Relaxed structures: P4/mmm FePt(101) on P42/mnm FeF2(101)

2 cells of FePt(101) on 1 of FeF2(101), with [10-1] along [010]; the film is strained by +4.4% and +0.3% in the plane and −2.6% along its normal. The learned potential PET-MAD placed the film on the substrate, for up to three pairs of terminations. DFT then relaxed up to 6 Å on each side of the interface, with the rest of the substrate held and the rest of the film rigid, and the same atoms of each slab alone.

The interface (36 F, 30 Fe and 12 Pt atoms), relaxed in r2SCAN+rVV10:
78
Lattice="4.6183 0 0 0 5.6939 0 0 0 50.4" pbc="T T F"
F 1.363 2.624 7.561
F 0.939 5.47 7.562
Fe 2.155 1.055 8.356
Fe 0.147 3.9 8.358
F 3.688 2.197 9.042
F 3.237 5.049 9.043
F 1.393 0.871 10.2
F 0.915 3.713 10.199
Fe 4.576 2.07 10.903
Fe 2.347 4.917 10.901
F 3.708 0.433 11.71
F 3.216 3.282 11.709
F 0.918 2.019 12.717
F 1.391 4.866 12.717
Fe 0 0.301 13.531
Fe 2.309 3.148 13.531
F 3.227 1.429 14.345
F 3.7 4.276 14.345
F 0.918 0.071 15.419
F 1.391 2.918 15.419
Fe 2.309 1.2 16.233
Fe 0 4.047 16.233
F 3.7 2.328 17.046
F 3.227 5.175 17.046
F 1.391 0.97 18.12
F 0.918 3.817 18.12
Fe 0 2.099 18.934
Fe 2.309 4.946 18.934
F 3.7 0.38 19.748
F 3.227 3.227 19.748
F 0.918 1.869 20.821
F 1.391 4.716 20.821
Fe 0 0.15 21.635
Fe 2.309 2.997 21.635
F 3.227 1.279 22.449
F 3.7 4.126 22.449
F 1.391 2.768 23.523
F 0.918 5.615 23.523
Fe 2.309 1.049 24.337
Fe 0 3.896 24.337
F 3.7 2.178 25.15
F 3.227 5.025 25.15
F 1.372 0.865 26.205
F 0.923 3.707 26.22
Fe 2.325 4.86 27.045
Fe 4.587 2.003 27.055
F 3.73 0.281 27.79
F 3.176 3.126 27.799
F 1.021 1.743 28.855
F 1.297 4.66 28.857
Fe 0.206 0.227 29.934
Fe 2.134 3.075 29.852
F 3.388 1.54 30.148
F 3.578 4.42 30.149
Pt 1.119 3.065 32.243
Pt 1.1 0.215 32.256
Fe 3.344 1.602 32.264
Fe 3.354 4.506 32.264
Pt 3.983 0.215 34.386
Fe 1.677 1.645 34.407
Pt 3.985 3.061 34.371
Fe 1.675 4.483 34.415
Fe 0.093 1.644 36.502
Fe 0.094 4.484 36.501
Pt 2.377 0.218 36.573
Pt 2.379 3.064 36.574
Pt 0.646 0.219 38.704
Fe 2.955 1.643 38.704
Pt 0.646 3.066 38.704
Fe 2.955 4.49 38.704
Pt 3.644 0.219 40.844
Fe 1.335 1.643 40.844
Pt 3.644 3.066 40.844
Fe 1.335 4.49 40.844
Pt 2.023 0.219 42.985
Fe 4.332 1.643 42.985
Pt 2.023 3.066 42.985
Fe 4.332 4.49 42.985

The strained slab of P4/mmm FePt(101) alone (12 Fe and 12 Pt atoms), relaxed in r2SCAN+rVV10:
24
Lattice="4.6183 0 0 0 5.6939 0 0 0 24" pbc="T T F"
Fe 4.068 1.763 6.502
Fe 4.068 4.609 6.502
Pt 1.783 0.339 6.752
Pt 1.783 3.186 6.752
Pt 4.196 0.339 8.649
Pt 4.196 3.186 8.649
Fe 1.867 1.763 8.894
Fe 1.867 4.61 8.894
Fe 0.323 1.763 10.849
Fe 0.323 4.61 10.849
Pt 2.652 0.34 10.945
Pt 2.652 3.187 10.945
Pt 0.923 0.341 13.07
Fe 3.232 1.764 13.07
Pt 0.923 3.188 13.07
Fe 3.232 4.611 13.07
Pt 3.92 0.341 15.21
Fe 1.611 1.764 15.21
Pt 3.92 3.188 15.21
Fe 1.611 4.611 15.21
Pt 2.3 0.341 17.351
Fe 4.609 1.764 17.351
Pt 2.3 3.188 17.351
Fe 4.609 4.611 17.351
